Relaxed structures from a DFT study of a Si dangling bond (backed by two Si and one O) near the interface of SiO2 on Si0.75Ge0.25(001) strained to Si

They can include metastable forms and reference structures, such as a clean host or a free molecule. Learned potentials proposed many of the starting structures, and made any amorphous part.

A reaction's end (Ge20H6O69Si113), relaxed in r2SCAN:
208
Lattice="10.8886 0 0 0 10.8886 0 0.5327 0.1803 30.2467" pbc="T T T"
O 2.863 8.081 0.089
Si 1.395 1.438 0.312
O 8.356 2.69 0.258
Si 4.404 4.146 0.637
Si 1.663 7.056 0.581
Si 3.916 9.254 0.589
Si 9.154 9.098 0.735
Si 7.285 1.546 0.765
Si 9.494 3.745 0.842
Si 7.465 7.373 0.774
Si 2.521 10.784 1.743
Si 2.821 5.407 1.869
Si 0.115 8.191 1.949
Si 5.585 8.211 1.949
Si 5.764 2.839 2.032
Si 8.368 5.518 1.959
Si 0.175 2.539 2.072
Si 8.335 10.847 2.098
H 3.762 0.668 2.422
Si 1.494 4.05 3.295
Si 4.222 6.774 3.264
Si 7.062 4.184 3.419
Si 9.726 6.805 3.375
Si 1.47 9.508 3.383
Si 6.881 9.556 3.397
Si 9.684 1.308 3.466
Si 4.452 1.606 3.531
Ge 5.558 5.453 4.75
Si 2.897 8.154 4.671
Si 8.318 8.188 4.707
Si 8.367 2.748 4.763
Si 2.855 2.798 4.75
Ge 0.168 5.407 4.755
Ge 0.128 10.826 4.831
Ge 5.589 10.89 4.851
Ge 1.558 6.824 6.145
Ge 1.531 1.375 6.161
Ge 6.998 1.433 6.207
Si 4.218 4.094 6.178
Si 9.689 4.062 6.179
Ge 6.967 6.846 6.152
Si 4.166 9.499 6.155
Si 9.628 9.481 6.192
Si 8.324 5.427 7.523
Si 0.132 8.153 7.532
Si 5.565 8.196 7.537
Si 2.863 10.872 7.547
Si 0.148 2.726 7.562
Si 5.571 2.759 7.561
Si 2.889 5.448 7.564
Si 8.328 10.883 7.57
Si 4.204 1.383 8.88
Si 9.666 1.373 8.933
Si 1.533 4.064 8.906
Si 6.968 4.089 8.909
Si 4.225 6.836 8.924
Si 9.668 6.792 8.885
Si 1.49 9.511 8.896
Si 6.933 9.538 8.906
Si 8.309 8.16 10.227
Si 2.898 2.736 10.283
Si 8.316 2.747 10.3
Ge 5.591 5.441 10.302
Ge 11.018 5.402 10.276
Si 2.864 8.201 10.285
Ge 5.54 10.911 10.28
Ge 11.016 10.86 10.311
Ge 1.55 1.371 11.696
Ge 6.905 1.418 11.71
Si 4.233 4.069 11.702
Si 9.669 4.066 11.713
Ge 1.525 6.791 11.681
Ge 6.992 6.833 11.709
Si 9.607 9.473 11.652
Si 4.177 9.569 11.692
Si 10.944 8.101 13.013
Si 5.566 8.237 13.006
Si 8.234 10.823 12.993
Si 11.049 2.718 13.058
Si 2.921 5.431 13.075
Si 8.347 5.431 13.107
Si 2.872 10.903 13.148
Si 5.549 2.784 13.169
Si 9.613 1.289 14.258
Si 1.425 9.429 14.319
Si 1.563 4.058 14.417
Si 4.275 6.886 14.378
Si 6.889 9.529 14.436
Si 6.986 4.135 14.513
Si 9.657 6.801 14.509
Si 4.196 1.422 14.568
Si 10.905 10.752 15.591
Si 8.382 2.65 15.711
Si 2.807 8.155 15.703
Ge 11.098 5.411 15.828
Ge 5.777 5.741 15.849
Si 8.279 8.22 15.812
Ge 5.588 10.919 15.912
Si 3.034 2.974 15.952
O 1.083 0.894 16.291
Si 10.085 3.616 16.992
Si 4.215 4.604 17.089
Si 1.82 6.575 17.134
Si 3.956 9.614 17.088
Si 9.427 9.758 17.103
Si 7.306 1.161 17.162
Si 0.82 2.003 17.445
O 2.328 2.621 17.452
Ge 6.942 7.182 17.506
O 3.035 5.607 17.658
O 8.377 10.905 17.659
H 3.027 10.539 17.795
O 5.025 3.979 18.353
H 9.656 3.983 18.353
O 10.003 8.969 18.423
O 6.809 2.011 18.463
O 1.11 7.215 18.452
Si 5.333 8.567 18.604
O 11.21 1.195 18.756
Si 6.326 3.411 19.117
O 7.554 4.478 19.152
O 9.592 6.423 19.2
Si 10.636 7.676 19.181
Si 8.011 6.033 19.387
O 5.919 9.868 19.441
O 4.745 7.54 19.75
Si 10.914 1.245 20.342
O 5.846 3.124 20.616
O 9.321 1.188 20.69
O 11.039 8.148 20.674
O 0.657 2.623 20.868
Si 5.619 10.428 20.938
O 4.629 0.811 20.999
O 7.735 6.338 20.971
O 0.693 10.793 20.978
O 3.245 2.999 21.207
Si 4.544 7.686 21.357
Si 4.697 2.366 21.456
O 7.021 10.909 21.547
O 1.573 4.988 21.606
Si 10.921 9.456 21.62
O 3.017 7.29 21.707
Si 8.576 0.272 21.816
Si 1.768 3.369 21.766
O 4.91 9.218 21.761
O 9.337 9.732 21.856
O 5.501 6.691 22.185
Si 6.995 6.128 22.406
Si 2.309 6.093 22.534
O 6.961 4.57 22.867
O 5.171 2.551 22.994
O 0.763 9.185 23.025
O 8.705 1.002 23.241
O 1.512 2.84 23.267
O 3.454 5.271 23.331
O 1.311 6.703 23.639
O 7.678 6.989 23.595
Si 6.171 3.52 23.83
H 1.954 3.255 24.016
Si 0.641 8.068 24.183
O 9.995 7.751 24.482
Si 8.066 1.227 24.7
O 7.169 2.574 24.672
O 5.31 4.384 24.895
Si 3.888 5.14 24.873
Si 8.556 7.232 24.933
O 7.177 10.811 25.122
O 2.71 4.223 25.517
O 1.344 8.599 25.517
O 4.012 6.595 25.553
O 9.312 1.469 25.695
O 8.686 5.822 25.735
O 7.937 8.381 25.902
O 5.42 8.849 25.945
Si 6.867 9.577 26.139
H 2.786 10.608 26.066
O 0.74 2.693 26.396
Si 4.521 7.681 26.646
Si 2.115 9.446 26.658
Si 10.126 2.244 26.847
Si 2.018 3.579 26.833
O 9.328 3.62 27.196
Si 8.948 5.2 27.209
O 3.233 8.426 27.287
O 3.12 2.645 27.543
O 6.919 10.219 27.633
O 5.282 4.163 27.669
O 5.385 6.849 27.748
O 1.619 4.807 27.793
O 1.054 9.964 27.766
O 10.17 6.045 27.89
O 5.348 1.46 28.011
O 10.265 1.167 28.052
O 7.591 5.383 28.063
Si 4.543 2.838 28.272
Si 6.007 5.466 28.327
Si 6.146 0.241 28.726
Si 0.557 5.537 28.76
Si 10.964 10.773 28.775
O 9.876 9.723 29.391
O 1.351 6.729 29.51
O 5.119 10.165 29.531
H 7.71 7.326 29.585
O 7.21 0.933 29.723
O 10.876 4.465 29.81
O 4.406 3.157 29.858
O 5.753 5.407 29.938
O 0.848 0.394 30.085

A reaction's end (Ge20H6O69Si113), relaxed in HSE06:
208
Lattice="10.8886 0 0 0 10.8886 0 0.5327 0.1803 30.2467" pbc="T T T"
O 2.828 8.191 0.178
O 8.33 2.712 0.276
Si 4.417 4.125 0.644
Si 1.671 7.096 0.614
Si 1.292 1.271 0.722
Si 3.946 9.314 0.65
Si 7.255 1.565 0.777
Si 7.47 7.379 0.786
Si 9.16 9.108 0.763
Si 9.447 3.778 0.857
Si 2.83 5.419 1.862
Si 2.827 0.028 1.986
Si 8.33 5.523 1.989
Si 0.106 8.198 1.978
Si 5.593 8.201 1.958
Si 5.685 2.768 2.06
Si 8.299 10.85 2.106
Si 0.058 2.603 2.185
Si 4.217 1.402 3.329
Si 1.513 4.068 3.322
Si 4.214 6.778 3.272
Si 7.003 4.147 3.406
Si 9.709 6.806 3.387
Si 1.477 9.546 3.357
Si 6.862 9.55 3.416
Si 9.62 1.278 3.526
Si 2.883 2.759 4.714
Si 2.879 8.17 4.662
Si 8.305 8.187 4.714
Si 8.318 2.756 4.783
Ge 0.151 5.407 4.763
Ge 5.54 5.445 4.751
Ge 0.129 10.818 4.847
Ge 5.513 10.911 4.791
Ge 1.544 6.831 6.134
Ge 6.951 6.84 6.149
Si 4.16 9.5 6.143
Ge 1.525 1.395 6.153
Ge 6.936 1.41 6.178
Si 4.195 4.077 6.161
Si 9.668 4.058 6.18
Si 9.613 9.475 6.195
Si 5.552 2.757 7.55
Si 2.875 5.444 7.543
Si 8.31 5.428 7.52
Si 5.548 8.194 7.528
Si 11.008 8.152 7.53
Si 2.85 10.871 7.532
Si 8.297 10.885 7.546
Si 11.018 2.725 7.558
Si 4.189 1.381 8.867
Si 9.64 1.37 8.913
Si 1.517 4.068 8.891
Si 6.955 4.082 8.895
Si 4.207 6.831 8.907
Si 9.655 6.791 8.877
Si 1.481 9.512 8.883
Si 6.92 9.534 8.892
Si 8.298 8.161 10.212
Si 2.885 2.738 10.263
Si 8.301 2.745 10.287
Ge 5.576 5.438 10.284
Ge 11.007 5.404 10.267
Si 2.851 8.2 10.27
Ge 5.528 10.91 10.266
Ge 10.997 10.858 10.288
Si 9.597 9.471 11.637
Ge 1.536 1.37 11.671
Ge 6.892 1.417 11.701
Si 4.22 4.067 11.684
Si 9.655 4.064 11.696
Ge 1.515 6.793 11.672
Ge 6.978 6.833 11.69
Si 4.163 9.568 11.675
Si 11.038 2.719 13.033
Si 10.935 8.108 13.002
Si 5.552 8.236 12.985
Si 8.227 10.818 12.978
Si 2.915 5.43 13.059
Si 8.334 5.43 13.085
Si 2.859 10.903 13.127
Si 5.532 2.784 13.154
Si 9.611 1.288 14.235
Si 1.419 9.435 14.31
Si 1.553 4.055 14.39
Si 4.266 6.887 14.36
Si 6.874 9.525 14.415
Si 6.973 4.136 14.488
Si 9.64 6.803 14.484
Si 4.178 1.419 14.551
Si 10.891 10.753 15.576
Si 8.371 2.649 15.673
Si 2.806 8.158 15.689
Ge 11.089 5.413 15.788
Ge 5.768 5.744 15.831
Si 8.255 8.212 15.79
Si 3.012 2.972 15.931
Ge 5.576 10.915 15.89
O 1.054 0.876 16.318
Si 10.068 3.623 16.948
Si 7.298 1.166 17.129
Si 4.2 4.601 17.063
Si 1.81 6.572 17.102
Si 3.958 9.609 17.085
Si 9.403 9.752 17.068
Si 0.796 2.016 17.438
O 2.303 2.629 17.425
Ge 6.93 7.179 17.499
O 3.021 5.604 17.627
O 8.364 10.907 17.622
H 3.025 10.536 17.781
O 5.019 3.982 18.325
H 9.623 4.006 18.299
O 6.805 2.026 18.424
O 1.091 7.212 18.412
O 9.985 8.959 18.38
Si 5.333 8.572 18.614
O 11.186 1.259 18.775
Si 6.314 3.413 19.092
O 7.54 4.481 19.146
Si 10.626 7.68 19.146
O 9.585 6.427 19.189
Si 8.008 6.03 19.382
O 5.923 9.866 19.454
O 4.758 7.547 19.767
Si 10.912 1.27 20.361
O 5.829 3.117 20.587
O 11.044 8.168 20.628
O 9.326 1.21 20.735
O 0.662 2.632 20.912
O 4.64 0.803 21.012
O 7.751 6.326 20.97
Si 5.633 10.425 20.951
O 0.692 10.805 20.96
O 3.249 2.986 21.243
Si 4.571 7.687 21.374
Si 4.707 2.358 21.455
Si 10.927 9.461 21.588
O 7.034 10.911 21.562
O 1.592 4.986 21.65
O 3.052 7.278 21.729
Si 8.588 0.267 21.838
Si 1.779 3.367 21.804
O 4.93 9.218 21.779
O 9.346 9.728 21.834
O 5.541 6.706 22.202
Si 7.029 6.125 22.411
Si 2.334 6.095 22.563
O 6.98 4.57 22.872
O 5.211 2.543 22.983
O 0.77 9.181 22.989
O 8.732 0.949 23.285
O 1.525 2.839 23.304
O 3.471 5.271 23.362
O 7.736 6.968 23.6
O 1.341 6.725 23.66
Si 6.199 3.509 23.825
H 1.965 3.253 24.05
Si 0.666 8.097 24.175
O 10.028 7.778 24.507
Si 8.087 1.216 24.731
O 7.205 2.567 24.662
O 5.329 4.354 24.897
Si 3.919 5.126 24.895
Si 8.595 7.238 24.943
O 7.183 10.819 25.168
O 1.379 8.67 25.485
O 2.741 4.222 25.555
O 4.059 6.575 25.575
O 9.319 1.462 25.746
O 8.745 5.841 25.761
O 7.95 8.383 25.899
O 5.438 8.836 25.968
H 2.842 10.631 26.117
Si 6.879 9.57 26.163
O 0.76 2.699 26.402
Si 4.541 7.669 26.665
Si 2.147 9.461 26.663
Si 10.154 2.248 26.873
Si 2.033 3.58 26.857
O 9.362 3.627 27.218
Si 8.977 5.206 27.231
O 3.239 8.409 27.281
O 3.121 2.641 27.585
O 5.302 4.163 27.666
O 6.915 10.197 27.663
O 1.62 4.79 27.831
O 5.391 6.844 27.779
O 1.081 9.965 27.773
O 10.184 6.038 27.948
O 5.364 1.46 28.001
O 10.341 1.192 28.094
O 7.604 5.383 28.056
Si 4.57 2.84 28.266
Si 6.025 5.46 28.34
Si 6.154 0.247 28.739
Si 0.58 5.54 28.807
Si 11.022 10.78 28.798
O 9.926 9.761 29.432
O 1.391 6.734 29.532
H 7.725 7.318 29.599
O 5.114 10.209 29.565
O 7.224 0.95 29.715
O 4.412 3.15 29.847
O 10.915 4.473 29.874
O 5.778 5.375 29.945
H 2.384 2.403 30.009
O 0.972 0.366 30.089

A reaction's end (Ge20H6O69Si113), relaxed in HSE06:
208
Lattice="10.8886 0 0 0 10.8886 0 0.5327 0.1803 30.2467" pbc="T T T"
O 2.841 8.149 0.169
O 8.347 2.689 0.314
Si 1.434 1.419 0.379
Si 4.119 9.079 0.53
Si 4.396 4.134 0.648
Si 1.661 7.065 0.631
Si 7.259 1.552 0.795
Si 7.548 7.32 0.787
Si 9.175 9.106 0.76
Si 9.509 3.72 0.887
H 3.578 10.198 1.458
Si 2.824 5.409 1.891
Si 8.381 5.475 2.009
Si 5.678 8.099 1.982
Si 0.114 8.207 1.983
Si 0.2 2.523 2.123
Si 5.673 2.773 2.055
Si 8.316 10.843 2.113
Si 2.472 0.383 2.191
Si 1.496 4.064 3.337
Si 4.211 6.761 3.292
Si 4.193 1.471 3.384
Si 7 4.143 3.408
Si 9.711 6.816 3.397
Si 1.453 9.539 3.398
Si 6.86 9.562 3.411
Si 9.667 1.298 3.488
Si 2.891 8.176 4.674
Si 8.296 8.196 4.72
Si 8.332 2.749 4.76
Si 2.873 2.815 4.771
Ge 0.146 5.417 4.772
Ge 5.544 5.438 4.768
Ge 5.493 10.916 4.783
Ge 0.099 10.825 4.87
Ge 1.547 6.834 6.142
Ge 1.518 1.4 6.163
Ge 6.94 1.411 6.162
Si 4.199 4.103 6.206
Si 9.662 4.058 6.178
Ge 6.951 6.844 6.158
Si 4.16 9.508 6.155
Si 9.597 9.478 6.216
Si 8.31 5.427 7.525
Si 5.548 8.2 7.537
Si 11.007 8.155 7.536
Si 2.846 10.878 7.54
Si 11.011 2.731 7.564
Si 5.562 2.755 7.555
Si 2.873 5.464 7.573
Si 8.284 10.892 7.557
Si 4.19 1.385 8.873
Si 9.633 1.377 8.92
Si 1.513 4.071 8.9
Si 6.955 4.085 8.903
Si 4.207 6.848 8.926
Si 9.655 6.791 8.882
Si 1.477 9.518 8.89
Si 6.914 9.54 8.903
Si 8.297 8.164 10.216
Si 2.884 2.741 10.268
Si 8.299 2.75 10.297
Ge 5.575 5.442 10.29
Ge 11.003 5.407 10.276
Si 2.847 8.212 10.283
Ge 5.522 10.914 10.275
Ge 10.992 10.864 10.293
Si 9.594 9.474 11.641
Ge 1.534 1.373 11.676
Ge 6.889 1.421 11.707
Si 4.217 4.071 11.689
Si 9.653 4.067 11.705
Ge 1.512 6.797 11.677
Ge 6.977 6.836 11.695
Si 4.159 9.576 11.687
Si 11.036 2.721 13.04
Si 10.932 8.111 13.006
Si 5.55 8.239 12.99
Si 8.223 10.821 12.982
Si 2.912 5.433 13.064
Si 8.332 5.434 13.092
Si 2.854 10.909 13.136
Si 5.529 2.787 13.159
Si 9.607 1.29 14.238
Si 1.416 9.437 14.313
Si 1.551 4.058 14.395
Si 4.264 6.89 14.364
Si 6.871 9.528 14.418
Si 6.97 4.139 14.494
Si 9.638 6.807 14.489
Si 4.176 1.425 14.556
Si 10.889 10.756 15.578
Si 8.369 2.652 15.678
Si 2.802 8.16 15.692
Ge 11.086 5.416 15.794
Ge 5.766 5.747 15.834
Si 8.255 8.217 15.793
Si 3.011 2.977 15.935
Ge 5.573 10.918 15.893
O 1.057 0.883 16.309
Si 10.067 3.624 16.952
Si 7.294 1.168 17.132
Si 4.197 4.606 17.067
Si 1.807 6.575 17.107
Si 3.954 9.612 17.086
Si 9.402 9.757 17.072
Si 0.797 2.017 17.434
O 2.303 2.631 17.429
Ge 6.93 7.182 17.5
O 3.019 5.609 17.632
O 8.361 10.91 17.625
H 3.022 10.537 17.785
O 5.015 3.985 18.328
H 9.625 4.005 18.305
O 6.799 2.026 18.427
O 1.088 7.216 18.417
O 9.981 8.962 18.383
Si 5.333 8.573 18.611
O 11.188 1.249 18.766
Si 6.311 3.415 19.093
O 7.538 4.481 19.143
Si 10.621 7.682 19.149
O 9.582 6.429 19.19
Si 8.005 6.03 19.381
O 5.921 9.869 19.449
O 4.759 7.548 19.763
Si 10.908 1.27 20.351
O 5.826 3.12 20.588
O 11.036 8.171 20.631
O 9.32 1.21 20.715
O 0.655 2.635 20.896
Si 5.628 10.43 20.943
O 4.633 0.806 21.002
O 7.745 6.323 20.969
O 0.686 10.808 20.96
O 3.241 2.985 21.229
Si 4.698 2.36 21.449
Si 4.569 7.692 21.369
O 1.592 4.99 21.628
Si 10.918 9.466 21.589
O 7.028 10.919 21.554
O 3.048 7.283 21.719
Si 8.582 0.276 21.825
Si 1.772 3.371 21.788
O 4.926 9.224 21.773
O 9.338 9.736 21.832
O 5.537 6.714 22.203
Si 7.022 6.126 22.41
Si 2.329 6.097 22.546
O 6.962 4.571 22.873
O 5.193 2.544 22.979
O 0.76 9.185 22.989
O 8.727 0.975 23.264
O 1.513 2.848 23.289
O 3.465 5.276 23.351
O 1.329 6.721 23.638
O 7.735 6.965 23.597
Si 6.18 3.51 23.824
H 1.942 3.268 24.039
Si 0.663 8.091 24.167
O 10.029 7.771 24.511
Si 8.078 1.222 24.711
O 7.185 2.567 24.659
O 5.309 4.351 24.897
Si 3.904 5.132 24.887
Si 8.592 7.234 24.941
O 7.178 10.813 25.126
O 2.715 4.241 25.544
O 1.394 8.652 25.471
O 4.058 6.583 25.562
O 9.303 1.464 25.732
O 8.733 5.84 25.765
O 7.949 8.386 25.89
O 5.439 8.843 25.98
Si 6.883 9.578 26.141
H 2.836 10.626 26.113
O 0.741 2.707 26.39
Si 4.537 7.67 26.66
Si 2.14 9.454 26.655
Si 2.015 3.587 26.845
Si 10.139 2.246 26.864
O 9.343 3.621 27.217
Si 8.965 5.201 27.235
O 3.237 8.409 27.282
O 3.11 2.64 27.552
O 6.947 10.24 27.626
O 5.295 4.145 27.679
O 1.057 9.948 27.749
O 1.61 4.794 27.825
O 5.378 6.836 27.778
O 10.174 6.034 27.949
O 10.324 1.179 28.073
O 5.326 1.45 28.05
O 7.59 5.38 28.058
Si 4.53 2.839 28.284
Si 6.011 5.449 28.341
Si 6.173 0.247 28.725
Si 0.567 5.528 28.81
Si 11.018 10.775 28.787
O 9.922 9.756 29.429
O 1.379 6.716 29.55
O 5.17 10.119 29.513
H 7.745 7.286 29.609
O 7.216 0.938 29.732
O 4.344 3.188 29.852
O 10.893 4.463 29.866
O 5.759 5.385 29.948
O 0.977 0.369 30.061
